Relaxed structures from a DFT study of perovskite SrTiO3 with 3 Ba for Sr in 4 formula units; lowest arrangement found, (111) film at 0% biaxial strain

They can include metastable forms, forms that only their symmetry keeps from distorting, and reference structures, such as a clean host or a free molecule. Many lattices were held, and may come from another functional. Learned potentials proposed many of the starting structures, and made any amorphous part.

A crystal, started in the perovskite structure (3 Ba, 12 O, 1 Sr and 4 Ti atoms), loosely relaxed in PBEsol while clamped as a (111) film:
20
Lattice="3.9742 3.9497 0.004 3.9656 -3.9656 0 -0.0085 0.0159 -7.9353" pbc="T T T"
O 2.035 1.926 -7.887
O 6.021 1.899 -7.885
Ti 5.918 -1.975 -6.019
Ti 5.919 1.987 -6.015
O 4.037 -2.056 -5.946
O 2.028 -0.074 -5.941
O 6.017 -0.083 -5.941
O 4.04 1.928 -5.942
Ba 3.977 -0.029 -3.977
Ba 3.978 3.931 -3.975
O 2.035 1.919 -3.905
O 6.004 1.912 -3.904
Ti 5.92 -1.981 -2.013
Ti 5.92 1.982 -2.009
O 4.04 -2.068 -1.917
O 2.024 -0.081 -1.918
O 6.026 -0.09 -1.914
O 4.043 1.926 -1.916
Ba 3.981 -0.037 -0.006
Sr 7.919 -0.02 -0.027

A crystal, started in the perovskite structure (Ba3SrTi4O12), relaxed in PBEsol while clamped as a (111) film:
{"group": "Pm", "cell": {"a": 5.62, "b": 5.608, "c": 7.911, "beta": 90.12}, "sites": [["Ba", "1a", 0.4947, 0, 0.0012], ["Ba", "1a", 0.4947, 0, 0.5015], ["Ba", "1b", 0.9941, 0.5, 0.5015], ["O", "1a", 0.0055, 0, 0.494], ["O", "1a", 0.0061, 0, 0.9955], ["O", "1b", 0.5051, 0.5, 0.4941], ["O", "1b", 0.5112, 0.5, 0.9955], ["O", "2c", 0.256, 0.2544, 0.2429], ["O", "2c", 0.257, 0.2537, 0.7501], ["O", "2c", 0.7602, 0.2492, 0.7503], ["O", "2c", 0.7605, 0.2497, 0.2428], ["Sr", "1b", 0.9868, 0.5, 0.0036], ["Ti", "1a", 0.9845, 0, 0.2534], ["Ti", "1a", 0.9849, 0, 0.7582], ["Ti", "1b", 0.4831, 0.5, 0.2532], ["Ti", "1b", 0.4838, 0.5, 0.7579]]}

A crystal, started in the perovskite structure (Ba3SrTi4O12), relaxed in r2SCAN+rVV10 while clamped as a (111) film:
{"group": "Pm", "cell": {"a": 5.639, "b": 5.626, "c": 7.934, "beta": 90.13}, "sites": [["Ba", "1a", 0.495, 0, 0.5013], ["Ba", "1a", 0.4951, 0, 0.0011], ["Ba", "1b", 0.9944, 0.5, 0.5013], ["O", "1a", 0.0051, 0, 0.4936], ["O", "1a", 0.0059, 0, 0.9952], ["O", "1b", 0.5046, 0.5, 0.4936], ["O", "1b", 0.5105, 0.5, 0.9952], ["O", "2c", 0.2561, 0.2552, 0.2427], ["O", "2c", 0.257, 0.2546, 0.7506], ["O", "2c", 0.7606, 0.2487, 0.7509], ["O", "2c", 0.7609, 0.2491, 0.2426], ["Sr", "1b", 0.9881, 0.5, 0.0032], ["Ti", "1a", 0.9839, 0, 0.2534], ["Ti", "1a", 0.9843, 0, 0.7587], ["Ti", "1b", 0.4825, 0.5, 0.2531], ["Ti", "1b", 0.4832, 0.5, 0.7584]]}

A crystal, started in the perovskite structure (Ba3SrTi4O12), relaxed in LDA while clamped as a (111) film:
{"group": "Pm", "cell": {"a": 5.557, "b": 5.55, "c": 7.839, "beta": 90.05}, "sites": [["Ba", "1a", 0.4962, 0, 0.0006], ["Ba", "1a", 0.4963, 0, 0.5008], ["Ba", "1b", 0.9959, 0.5, 0.5009], ["O", "1a", 0.0042, 0, 0.4956], ["O", "1a", 0.0045, 0, 0.9967], ["O", "1b", 0.5038, 0.5, 0.4957], ["O", "1b", 0.5087, 0.5, 0.9967], ["O", "2c", 0.2537, 0.2534, 0.2434], ["O", "2c", 0.2543, 0.2529, 0.7509], ["O", "2c", 0.7578, 0.2505, 0.7509], ["O", "2c", 0.7581, 0.2508, 0.2433], ["Sr", "1b", 0.9903, 0.5, 0.0024], ["Ti", "1a", 0.9888, 0, 0.2516], ["Ti", "1a", 0.9891, 0, 0.7563], ["Ti", "1b", 0.4879, 0.5, 0.2514], ["Ti", "1b", 0.4883, 0.5, 0.7561]]}
